Relaxed structures from a DFT study of the reaction H(g) + Cl* → HCl(g) (abstraction by a radical) at a surface Si atom on Cl-covered Si(001)-2×1, with one P atom just under the site

They can include metastable forms and reference structures, such as a clean host or a free molecule. Learned potentials proposed many of the starting structures, and made any amorphous part.

A slab (Cl16H32PSi111, net moment 1 μB), relaxed in r2SCAN+rVV10 with the first 64 atoms held:
160
Lattice="15.3748 0 0 0 15.3748 0 0 0 27.5" pbc="T T F"
H 1.922 0.789 6
H 5.766 0.789 6
H 9.609 0.789 6
H 13.453 0.789 6
H 1.922 3.055 6
H 5.766 3.055 6
H 9.609 3.055 6
H 13.453 3.055 6
H 1.922 4.633 6
H 5.766 4.633 6
H 9.609 4.633 6
H 13.453 4.633 6
H 1.922 6.899 6
H 5.766 6.899 6
H 9.609 6.899 6
H 13.453 6.899 6
H 1.922 8.476 6
H 5.766 8.476 6
H 9.609 8.476 6
H 13.453 8.476 6
H 1.922 10.742 6
H 5.766 10.742 6
H 9.609 10.742 6
H 13.453 10.742 6
H 1.922 12.32 6
H 5.766 12.32 6
H 9.609 12.32 6
H 13.453 12.32 6
H 1.922 14.586 6
H 5.766 14.586 6
H 9.609 14.586 6
H 13.453 14.586 6
Si 1.922 1.922 6.968
Si 5.766 1.922 6.968
Si 9.609 1.922 6.968
Si 13.453 1.922 6.968
Si 1.922 5.766 6.968
Si 5.766 5.766 6.968
Si 9.609 5.766 6.968
Si 13.453 5.766 6.968
Si 1.922 9.609 6.968
Si 5.766 9.609 6.968
Si 9.609 9.609 6.968
Si 13.453 9.609 6.968
Si 1.922 13.453 6.968
Si 5.766 13.453 6.968
Si 9.609 13.453 6.968
Si 13.453 13.453 6.968
Si 0 1.922 8.327
Si 3.844 1.922 8.327
Si 7.687 1.922 8.327
Si 11.531 1.922 8.327
Si 0 5.766 8.327
Si 3.844 5.766 8.327
Si 7.687 5.766 8.327
Si 11.531 5.766 8.327
Si 0 9.609 8.327
Si 3.844 9.609 8.327
Si 7.687 9.609 8.327
Si 11.531 9.609 8.327
Si 0 13.453 8.327
Si 3.844 13.453 8.327
Si 7.687 13.453 8.327
Si 11.531 13.453 8.327
Si 7.657 -0.001 9.682
Si 15.34 0 9.685
Si 3.875 3.847 9.685
Si 7.662 3.843 9.676
Si 11.561 3.847 9.685
Si 15.349 3.845 9.685
Si 3.875 7.683 9.685
Si 7.661 7.688 9.675
Si 11.561 7.684 9.685
Si 15.348 7.686 9.685
Si 3.869 11.533 9.681
Si 7.657 11.533 9.682
Si 11.561 11.533 9.682
Si 15.341 11.531 9.685
Si 3.869 15.373 9.681
Si 11.56 15.372 9.682
Si 1.918 -0.001 10.962
Si 1.928 3.843 10.968
Si 9.602 3.823 10.965
Si 1.928 7.688 10.967
Si 9.602 7.708 10.964
Si 1.919 11.532 10.962
Si 9.609 11.547 10.958
Si 9.609 15.359 10.958
Si 5.779 3.831 11.111
Si 13.454 3.841 11.114
Si 5.779 7.7 11.111
Si 13.454 7.69 11.114
Si 5.761 11.542 11.108
Si 13.449 11.533 11.12
Si 5.761 15.364 11.108
Si 13.448 15.373 11.119
Si 9.636 5.766 12.244
Si 1.92 1.919 12.284
Si 9.612 1.901 12.26
Si 1.957 5.765 12.288
Si 1.92 9.612 12.284
Si 9.611 9.63 12.26
Si 1.917 13.453 12.284
Si 9.603 13.453 12.285
Si 5.751 1.908 12.497
Si 13.446 1.922 12.514
Si 5.789 5.765 12.487
Si 13.464 5.766 12.498
Si 5.751 9.623 12.497
Si 13.446 9.608 12.514
Si 5.766 13.453 12.514
Si 13.444 13.453 12.517
Si 7.773 1.897 13.709
P 7.83 5.765 13.671
Si 7.773 9.634 13.709
Si 0.09 1.92 13.762
Si 3.749 1.917 13.765
Si 11.421 1.914 13.753
Si 0.109 5.765 13.757
Si 3.789 5.765 13.799
Si 11.444 5.766 13.756
Si 0.09 9.61 13.762
Si 3.748 9.615 13.765
Si 11.421 9.617 13.753
Si 0.086 13.453 13.764
Si 3.749 13.453 13.761
Si 7.778 13.453 13.765
Si 11.427 13.453 13.764
Si 8.399 3.831 14.841
Si 8.399 7.7 14.84
Si 10.799 3.844 14.928
Si 10.799 7.687 14.929
Si 0.709 -0.001 14.975
Si 8.398 0.007 14.957
Si 10.806 -0.001 14.963
Si 0.714 3.843 14.97
Si 3.135 3.835 14.986
Si 0.714 7.688 14.97
Si 3.136 7.696 14.985
Si 0.709 11.532 14.975
Si 3.128 11.536 14.977
Si 8.397 11.524 14.957
Si 10.805 11.531 14.962
Si 3.128 15.37 14.977
Cl 7.551 3.986 16.702
Cl 7.551 7.545 16.702
Cl 0.008 0.002 16.911
Cl 7.674 0.042 16.885
Cl 11.518 0.011 16.896
Cl 3.802 3.826 16.933
Cl 15.372 3.849 16.901
Cl 11.42 3.859 16.891
Cl 3.803 7.707 16.933
Cl 11.421 7.673 16.892
Cl 15.372 7.681 16.9
Cl 0.009 11.528 16.911
Cl 3.828 11.536 16.912
Cl 7.672 11.488 16.885
Cl 11.517 11.52 16.896
Cl 3.829 15.371 16.912

A slab (Cl15H32PSi111), relaxed in r2SCAN+rVV10 with the first 64 atoms held:
159
Lattice="15.3748 0 0 0 15.3748 0 0 0 27.5" pbc="T T F"
H 1.922 0.789 6
H 5.766 0.789 6
H 9.609 0.789 6
H 13.453 0.789 6
H 1.922 3.055 6
H 5.766 3.055 6
H 9.609 3.055 6
H 13.453 3.055 6
H 1.922 4.633 6
H 5.766 4.633 6
H 9.609 4.633 6
H 13.453 4.633 6
H 1.922 6.899 6
H 5.766 6.899 6
H 9.609 6.899 6
H 13.453 6.899 6
H 1.922 8.476 6
H 5.766 8.476 6
H 9.609 8.476 6
H 13.453 8.476 6
H 1.922 10.742 6
H 5.766 10.742 6
H 9.609 10.742 6
H 13.453 10.742 6
H 1.922 12.32 6
H 5.766 12.32 6
H 9.609 12.32 6
H 13.453 12.32 6
H 1.922 14.586 6
H 5.766 14.586 6
H 9.609 14.586 6
H 13.453 14.586 6
Si 1.922 1.922 6.968
Si 5.766 1.922 6.968
Si 9.609 1.922 6.968
Si 13.453 1.922 6.968
Si 1.922 5.766 6.968
Si 5.766 5.766 6.968
Si 9.609 5.766 6.968
Si 13.453 5.766 6.968
Si 1.922 9.609 6.968
Si 5.766 9.609 6.968
Si 9.609 9.609 6.968
Si 13.453 9.609 6.968
Si 1.922 13.453 6.968
Si 5.766 13.453 6.968
Si 9.609 13.453 6.968
Si 13.453 13.453 6.968
Si 0 1.922 8.327
Si 3.844 1.922 8.327
Si 7.687 1.922 8.327
Si 11.531 1.922 8.327
Si 0 5.766 8.327
Si 3.844 5.766 8.327
Si 7.687 5.766 8.327
Si 11.531 5.766 8.327
Si 0 9.609 8.327
Si 3.844 9.609 8.327
Si 7.687 9.609 8.327
Si 11.531 9.609 8.327
Si 0 13.453 8.327
Si 3.844 13.453 8.327
Si 7.687 13.453 8.327
Si 11.531 13.453 8.327
Si 7.653 -0.001 9.682
Si 11.559 -0.001 9.685
Si 15.338 0.001 9.686
Si 3.875 3.848 9.686
Si 7.658 3.841 9.673
Si 11.568 3.846 9.682
Si 15.345 3.846 9.687
Si 3.878 7.684 9.687
Si 7.658 7.689 9.678
Si 11.563 7.684 9.685
Si 15.347 7.686 9.687
Si 3.877 11.53 9.688
Si 7.657 11.533 9.684
Si 11.562 11.533 9.684
Si 15.339 11.53 9.688
Si 3.868 15.373 9.682
Si 1.926 3.846 10.969
Si 9.605 3.834 10.95
Si 1.928 7.688 10.968
Si 9.604 7.711 10.959
Si 1.92 11.529 10.963
Si 9.609 11.533 10.959
Si 1.917 15.373 10.963
Si 9.603 15.366 10.962
Si 13.446 0 11.125
Si 5.779 3.836 11.116
Si 13.452 3.85 11.125
Si 5.777 7.705 11.121
Si 13.453 7.694 11.121
Si 5.771 11.523 11.124
Si 13.447 11.524 11.128
Si 5.759 15.363 11.112
Si 1.915 1.92 12.285
Si 9.603 1.917 12.274
Si 1.953 5.767 12.295
Si 9.616 5.768 12.251
Si 1.921 9.61 12.291
Si 9.589 9.625 12.288
Si 9.599 13.449 12.29
Si 1.915 13.451 12.286
Si 5.745 1.911 12.502
Si 13.442 1.928 12.521
Si 5.811 5.768 12.504
Si 13.444 5.776 12.519
Si 5.795 9.611 12.536
Si 13.429 9.602 12.536
Si 5.765 13.447 12.518
Si 13.441 13.451 12.521
Si 7.758 1.926 13.734
P 7.84 5.843 13.693
Si 0.087 1.922 13.767
Si 3.742 1.918 13.769
Si 11.418 1.929 13.769
Si 0.103 5.773 13.766
Si 3.794 5.767 13.794
Si 11.411 5.81 13.771
Si 7.803 9.482 13.793
Si 0.087 9.604 13.77
Si 3.761 9.611 13.76
Si 11.401 9.582 13.778
Si 0.086 13.45 13.767
Si 3.747 13.449 13.763
Si 7.773 13.429 13.781
Si 11.424 13.446 13.774
Si 8.365 3.907 14.862
Si 10.785 3.877 14.944
Si 8.388 0.006 14.98
Si 10.808 0.001 14.98
Si 0.71 3.847 14.975
Si 3.133 3.84 14.988
Si 0.728 7.689 14.988
Si 3.151 7.697 14.987
Si 10.647 7.687 14.989
Si 0.709 11.527 14.98
Si 3.13 11.527 14.978
Si 8.378 11.463 14.968
Si 10.798 11.516 14.976
Si 0.706 15.372 14.98
Si 3.126 15.368 14.98
Si 8.204 7.607 15.254
Cl 7.554 4.082 16.736
Cl 0.004 0.002 16.915
Cl 7.684 0.05 16.915
Cl 11.509 0.015 16.915
Cl 3.799 3.822 16.936
Cl 15.367 3.846 16.904
Cl 11.375 3.864 16.914
Cl 0.033 7.682 16.924
Cl 3.867 7.702 16.916
Cl 11.519 7.684 16.871
Cl 0.009 11.53 16.915
Cl 3.829 11.536 16.914
Cl 7.689 11.477 16.913
Cl 11.502 11.535 16.912
Cl 3.83 15.371 16.914
